Relaxed structures: Ge/In0.125Al0.875P0.8125Sb0.1875 on GaAs(110)

Each layer is strained to the substrate's lattice, and an alloy is one quasirandom cell.

A superlattice of the two layers (Al28Ge64In4P26Sb6), relaxed in r2SCAN:
128
Lattice="7.9917 0 0 0 11.302 0 0 0 31.9098" pbc="T T T"
Ge 6.008 4.245 0.927
Ge 6.006 9.864 0.936
Ge 1.988 4.35 1.006
Ge 4.021 5.712 0.969
Ge 7.97 5.741 0.994
Ge 1.986 9.901 0.952
Ge 4.003 11.28 1.006
Ge 7.983 0.003 1.056
Ge 4.006 1.52 2.941
Ge 7.984 1.531 2.974
Ge 2.001 2.941 3
Ge 5.993 2.961 3.006
Ge 4.009 7.157 2.967
Ge 7.981 7.168 2.989
Ge 2.002 8.564 2.99
Ge 5.991 8.582 3.006
Ge 0.005 0.105 4.967
Ge 3.993 0.109 4.959
Ge 2.001 4.325 5.013
Ge 5.992 4.333 5.018
Ge 0.002 5.739 4.979
Ge 3.995 5.742 4.972
Ge 2.001 9.983 4.987
Ge 5.992 9.998 4.997
Ge 0.003 1.511 6.969
Ge 3.994 1.509 6.977
Ge 2 2.925 7.015
Ge 5.993 2.921 7.008
Ge 0.001 7.163 6.973
Ge 3.996 7.163 6.97
Ge 2 8.579 6.995
Ge 5.993 8.58 6.997
Ge 0.001 0.095 8.955
Ge 3.996 0.101 8.982
Ge 2.001 4.341 9.014
Ge 5.991 4.338 9.003
Ge -0.001 5.754 8.976
Ge 3.997 5.761 8.979
Ge 1.999 9.989 9
Ge 5.993 9.989 9.006
Ge 0.002 1.505 10.941
Ge 3.994 1.504 10.992
Ge 1.996 2.924 11.017
Ge 5.996 2.919 11
Ge 0.001 7.174 10.967
Ge 3.995 7.182 10.975
Ge 1.994 8.591 11.015
Ge 5.997 8.59 11.022
Ge 0.001 0.13 12.948
Ge 3.994 0.104 13.005
Ge 1.995 4.367 13.007
Ge 5.996 4.368 12.976
Ge 3.997 5.764 12.958
Ge 7.99 5.793 12.973
Ge 1.991 9.992 13.039
Ge 6.001 9.996 13.046
Ge 7.986 1.541 14.928
Ge 5.956 2.913 14.944
Ge 4.001 1.452 15.042
Ge 2.034 2.902 14.98
Ge 4.001 7.052 15.022
Ge 2.026 8.474 14.995
Ge 5.964 8.493 15.014
Ge 7.986 7.072 15.055
In 0.007 11.124 16.847
Al 0 5.431 16.911
P 2.051 4.187 16.99
P 5.936 4.181 16.951
Al 3.99 5.621 17.03
P 2.139 9.778 16.968
P 5.851 9.783 17.008
Al 3.983 11.259 17.007
Al 5.825 2.711 18.818
P 3.955 1.275 19.019
Al 2.152 2.851 18.972
Sb 0.01 7.047 18.957
P 3.967 7.022 19.005
Al 2.143 8.522 18.982
Al 5.832 8.474 18.999
Sb 0.026 1.367 19.087
P 2.065 4.262 20.895
Sb 5.954 4.174 20.973
Al 3.888 5.739 21
P 2.039 9.799 21.029
P 5.942 9.765 21.013
Al 4.009 11.197 21.019
Al 0.138 5.606 21.104
Al 7.969 11.056 21.112
P 7.916 1.264 22.922
In 2.032 2.71 22.921
Al 5.952 8.33 22.948
P 4.069 1.203 22.991
Al 5.962 2.599 23.048
P 0.022 7.015 23.007
P 3.974 6.996 22.988
Al 2.038 8.364 22.971
Al 7.98 5.47 24.839
P 5.944 4.152 24.862
Al 3.998 5.602 24.926
P 2.146 9.722 24.9
P 5.846 9.695 24.905
In 0.002 11.043 24.923
Al 3.992 11.181 24.937
P 2.039 4.234 24.961
Al 5.821 2.761 26.775
P 3.963 1.291 26.901
Al 2.159 2.88 26.907
Sb 0.001 7.028 26.932
P 3.982 6.991 26.92
Al 2.151 8.488 26.905
Al 5.829 8.461 26.919
Sb 0.02 1.401 27.083
P 2.081 4.243 28.843
Al 3.888 5.74 28.95
P 2.053 9.801 28.909
P 5.935 9.779 28.895
Al 4.008 11.211 28.92
Sb 5.944 4.156 28.967
Al 0.145 5.555 29.066
Al 7.977 11.025 29.076
Al 5.985 8.385 30.841
P 4.059 1.218 30.905
P 7.94 1.189 30.942
In 2.009 2.732 30.895
P 0.028 7.05 30.91
P 3.972 7.075 30.913
Al 2.009 8.434 30.879
Al 5.997 2.554 31.018
